Relaxed structures: Im-3m Li(110) on Fd-3m NdMg2(110)

6 cells of Li(110) on 1 of NdMg2(110), with [1-1-1] along [1-10]; the film is strained by +1.7% and +1.7% in the plane and −1.1% along its normal. The learned potential PET-MAD placed the film on the substrate, for up to three pairs of terminations. DFT then relaxed up to 6 Å on each side of the interface, with the rest of the substrate held and the rest of the film rigid, and the same atoms of each slab alone.

The interface (30 Li, 16 Mg and 8 Nd atoms), relaxed in r2SCAN+rVV10:
54
Lattice="6.1185 0 0 0 8.6529 0 0 0 35.84" pbc="T T F"
Mg 3.062 3.1 6.667
Mg 6.114 7.702 6.67
Mg 1.524 5.399 8.134
Mg 4.585 5.405 8.139
Nd 3.049 0.013 8.167
Nd 0.007 2.142 8.165
Mg 3.06 3.219 9.687
Mg 6.118 7.589 9.691
Mg 1.532 1.079 11.229
Mg 4.589 1.082 11.23
Nd 6.112 4.32 11.214
Nd 3.061 6.495 11.209
Mg 3.058 3.248 12.762
Mg 0.002 7.575 12.763
Mg 4.589 5.414 14.249
Nd 3.065 0.02 14.294
Nd 6.116 2.153 14.286
Mg 1.531 5.414 14.25
Mg 3.063 3.261 15.857
Mg 0 7.573 15.857
Nd 0.005 4.344 17.2
Nd 3.057 6.496 17.194
Mg 1.533 1.093 17.316
Mg 4.592 1.093 17.329
Li 3.103 3.063 19.093
Li 6.085 7.782 19.096
Li 0.077 2.217 19.82
Li 2.992 8.623 19.819
Li 1.524 5.42 20.068
Li 4.583 5.424 20.064
Li 4.582 1.09 22.102
Li 2.754 3.805 22.111
Li 0.269 7.021 22.115
Li 1.521 1.082 22.179
Li 5.821 3.979 22.224
Li 3.322 6.851 22.226
Li 0.488 2.525 24.574
Li 3.548 2.525 24.574
Li 1.508 5.409 24.574
Li 4.567 5.409 24.574
Li 2.528 8.293 24.574
Li 5.587 8.293 24.574
Li 1.508 1.084 26.971
Li 4.567 1.084 26.971
Li 2.527 3.968 26.971
Li 5.587 3.968 26.971
Li 0.488 6.853 26.971
Li 3.547 6.853 26.971
Li 0.491 2.531 29.317
Li 3.55 2.531 29.317
Li 1.511 5.416 29.317
Li 4.57 5.416 29.317
Li 2.53 8.3 29.317
Li 5.59 8.3 29.317

The slab of Fd-3m NdMg2(110) alone (16 Mg and 8 Nd atoms), relaxed in r2SCAN+rVV10:
24
Lattice="6.1185 0 0 0 8.6529 0 0 0 24" pbc="T T F"
Mg 3.062 3.1 6.685
Mg 6.114 7.702 6.687
Nd 3.049 0.013 8.184
Nd 0.007 2.142 8.183
Mg 1.524 5.399 8.152
Mg 4.585 5.405 8.157
Mg 3.06 3.219 9.705
Mg 6.118 7.589 9.709
Mg 1.532 1.079 11.247
Mg 4.589 1.082 11.248
Nd 6.112 4.32 11.232
Nd 3.061 6.495 11.226
Mg 3.057 3.239 12.78
Mg 6.117 7.577 12.78
Nd 3.056 0.023 14.329
Nd 0 2.14 14.325
Mg 1.528 5.409 14.27
Mg 4.587 5.409 14.271
Mg 3.057 3.302 15.898
Mg 6.117 7.515 15.899
Nd 6.115 4.253 17.101
Nd 3.058 6.562 17.104
Mg 1.528 1.082 17.248
Mg 4.587 1.082 17.247

The strained slab of Im-3m Li(110) alone (30 Li atoms), relaxed in r2SCAN+rVV10:
30
Lattice="6.1185 0 0 0 8.6529 0 0 0 23.04" pbc="T T F"
Li 0.487 2.522 6.78
Li 3.546 2.522 6.78
Li 1.507 5.407 6.78
Li 4.566 5.407 6.78
Li 2.526 8.291 6.78
Li 5.586 8.291 6.78
Li 1.505 1.076 9.125
Li 4.564 1.076 9.125
Li 2.525 3.96 9.125
Li 5.584 3.96 9.125
Li 0.485 6.844 9.125
Li 3.545 6.844 9.125
Li 0.485 2.515 11.517
Li 3.544 2.515 11.517
Li 1.505 5.4 11.517
Li 4.564 5.4 11.517
Li 2.524 8.284 11.517
Li 5.584 8.284 11.517
Li 1.504 1.074 13.914
Li 4.563 1.074 13.914
Li 2.524 3.959 13.914
Li 5.583 3.959 13.914
Li 0.484 6.843 13.914
Li 3.544 6.843 13.914
Li 0.487 2.522 16.26
Li 3.547 2.522 16.26
Li 1.507 5.406 16.26
Li 4.566 5.406 16.26
Li 2.527 8.29 16.26
Li 5.586 8.29 16.26

The interface (30 Li, 16 Mg and 8 Nd atoms), relaxed in r2SCAN+rVV10:
54
Lattice="6.1185 0 0 0 8.6529 0 0 0 35.84" pbc="T T F"
Mg 1.53 1.082 7.014
Mg 4.585 1.075 7.011
Nd 6.115 4.267 7.117
Nd 3.064 6.535 7.112
Mg 3.061 3.301 8.388
Mg 0.001 7.504 8.382
Nd 6.115 2.215 9.907
Nd 3.055 8.6 9.911
Mg 1.531 5.409 10.012
Mg 4.592 5.405 10.013
Mg 3.059 3.245 11.523
Mg 0 7.571 11.523
Mg 1.529 1.08 12.977
Mg 4.588 1.08 12.991
Nd 6.109 4.383 13.082
Nd 3.071 6.431 13.081
Mg 3.057 3.275 14.55
Mg -0.001 7.538 14.551
Nd 0.062 2.214 15.943
Nd 2.991 8.597 15.951
Mg 4.591 5.404 16.185
Mg 1.529 5.406 16.431
Mg 3.149 2.928 17.46
Mg 6.017 7.886 17.463
Li 5.612 4.062 18.868
Li 3.576 6.696 18.867
Li 1.526 1.064 19.194
Li 4.576 1.071 19.274
Li 2.334 4.166 19.718
Li 0.739 6.574 19.676
Li 0.422 2.586 21.63
Li 4.583 5.371 21.621
Li 2.616 8.161 21.622
Li 3.509 2.455 21.733
Li 5.649 8.281 21.705
Li 1.517 5.378 22.08
Li 1.519 1.047 24.174
Li 4.579 1.047 24.174
Li 2.539 3.932 24.174
Li 5.598 3.932 24.174
Li 0.5 6.816 24.174
Li 3.559 6.816 24.174
Li 0.499 2.49 26.571
Li 3.558 2.49 26.571
Li 1.519 5.375 26.571
Li 4.578 5.375 26.571
Li 2.539 8.259 26.571
Li 5.598 8.259 26.571
Li 1.522 1.054 28.916
Li 4.581 1.054 28.916
Li 2.542 3.938 28.916
Li 5.601 3.938 28.916
Li 0.502 6.822 28.916
Li 3.562 6.822 28.916

The slab of Fd-3m NdMg2(110) alone (16 Mg and 8 Nd atoms), relaxed in r2SCAN+rVV10:
24
Lattice="6.1185 0 0 0 8.6529 0 0 0 24" pbc="T T F"
Mg 1.53 1.082 6.689
Mg 4.585 1.075 6.687
Nd 6.115 4.267 6.793
Nd 3.064 6.535 6.787
Mg 3.061 3.301 8.063
Mg 0.001 7.504 8.057
Nd 6.115 2.215 9.583
Nd 3.055 8.6 9.586
Mg 1.531 5.409 9.687
Mg 4.592 5.405 9.689
Mg 3.059 3.245 11.198
Mg 0 7.571 11.198
Mg 1.529 1.083 12.668
Mg 4.589 1.082 12.668
Nd 0.001 4.397 12.77
Nd 3.06 6.421 12.766
Mg 3.059 3.267 14.251
Mg 0 7.551 14.251
Nd 6.117 2.188 15.602
Nd 3.06 8.63 15.601
Mg 1.53 5.409 15.891
Mg 4.589 5.409 15.892
Mg 3.058 2.973 17.263
Mg 0.002 7.844 17.263

The interface (30 Li, 16 Mg and 8 Nd atoms), relaxed in r2SCAN+rVV10:
54
Lattice="6.1185 0 0 0 8.6529 0 0 0 36" pbc="T T F"
Mg 6.115 7.792 6.542
Nd 3.054 0.04 8.01
Mg 1.52 5.487 7.99
Mg 4.583 5.49 7.992
Nd 0.003 2.205 8.093
Mg 3.059 3.239 9.426
Mg 6.117 7.633 9.542
Nd 6.115 4.294 10.972
Nd 3.054 6.5 11.043
Mg 1.539 1.094 11.061
Mg 4.583 1.1 11.06
Mg 3.059 3.245 12.603
Mg 0 7.571 12.603
Mg 1.513 5.402 14.087
Mg 4.604 5.403 14.082
Nd 3.061 8.651 14.092
Nd 0.001 2.168 14.156
Mg 3.061 3.226 15.605
Mg 0.001 7.591 15.713
Nd 3.07 6.527 16.976
Nd 6.106 4.31 17.116
Mg 1.566 1.068 17.219
Mg 4.601 1.101 17.259
Mg 3.039 3.525 18.507
Li 6.003 7.766 19.106
Li 2.85 8.257 19.836
Li 0.941 2.169 19.962
Li 4.756 5.279 20.111
Li 1.67 5.418 20.105
Li 4.368 1.888 20.203
Li 2.987 3.736 22.221
Li 0.681 6.84 22.313
Li 2.038 0.928 22.433
Li 6.048 3.785 22.365
Li 3.751 6.763 22.375
Li 5.143 0.79 22.518
Li 0.93 2.373 24.804
Li 3.989 2.373 24.804
Li 1.95 5.257 24.804
Li 5.009 5.257 24.804
Li 2.969 8.141 24.804
Li 6.029 8.141 24.804
Li 1.949 0.932 27.201
Li 5.008 0.932 27.201
Li 2.969 3.816 27.201
Li 6.028 3.816 27.201
Li 0.929 6.7 27.201
Li 3.989 6.7 27.201
Li 0.932 2.379 29.546
Li 3.992 2.379 29.546
Li 1.952 5.263 29.546
Li 5.011 5.263 29.546
Li 2.972 8.148 29.546
Li 6.031 8.148 29.546

The slab of Fd-3m NdMg2(110) alone (16 Mg and 8 Nd atoms), relaxed in r2SCAN+rVV10:
24
Lattice="6.1185 0 0 0 8.6529 0 0 0 25.6" pbc="T T F"
Mg 6.115 7.792 6.745
Nd 3.054 0.04 8.213
Mg 1.52 5.487 8.194
Mg 4.583 5.49 8.195
Nd 0.003 2.205 8.296
Mg 3.059 3.239 9.629
Mg 6.117 7.633 9.745
Nd 6.115 4.294 11.176
Nd 3.054 6.5 11.246
Mg 1.539 1.094 11.264
Mg 4.583 1.1 11.264
Mg 3.059 3.245 12.807
Mg 0 7.571 12.807
Mg 1.514 5.418 14.303
Mg 4.603 5.418 14.302
Nd 3.059 0.014 14.359
Nd 0.001 2.187 14.374
Mg 3.059 3.279 15.816
Mg 0 7.579 15.913
Nd 3.059 6.514 17.155
Nd 0 4.302 17.299
Mg 1.528 1.094 17.403
Mg 4.59 1.094 17.403
Mg 3.059 3.42 18.803
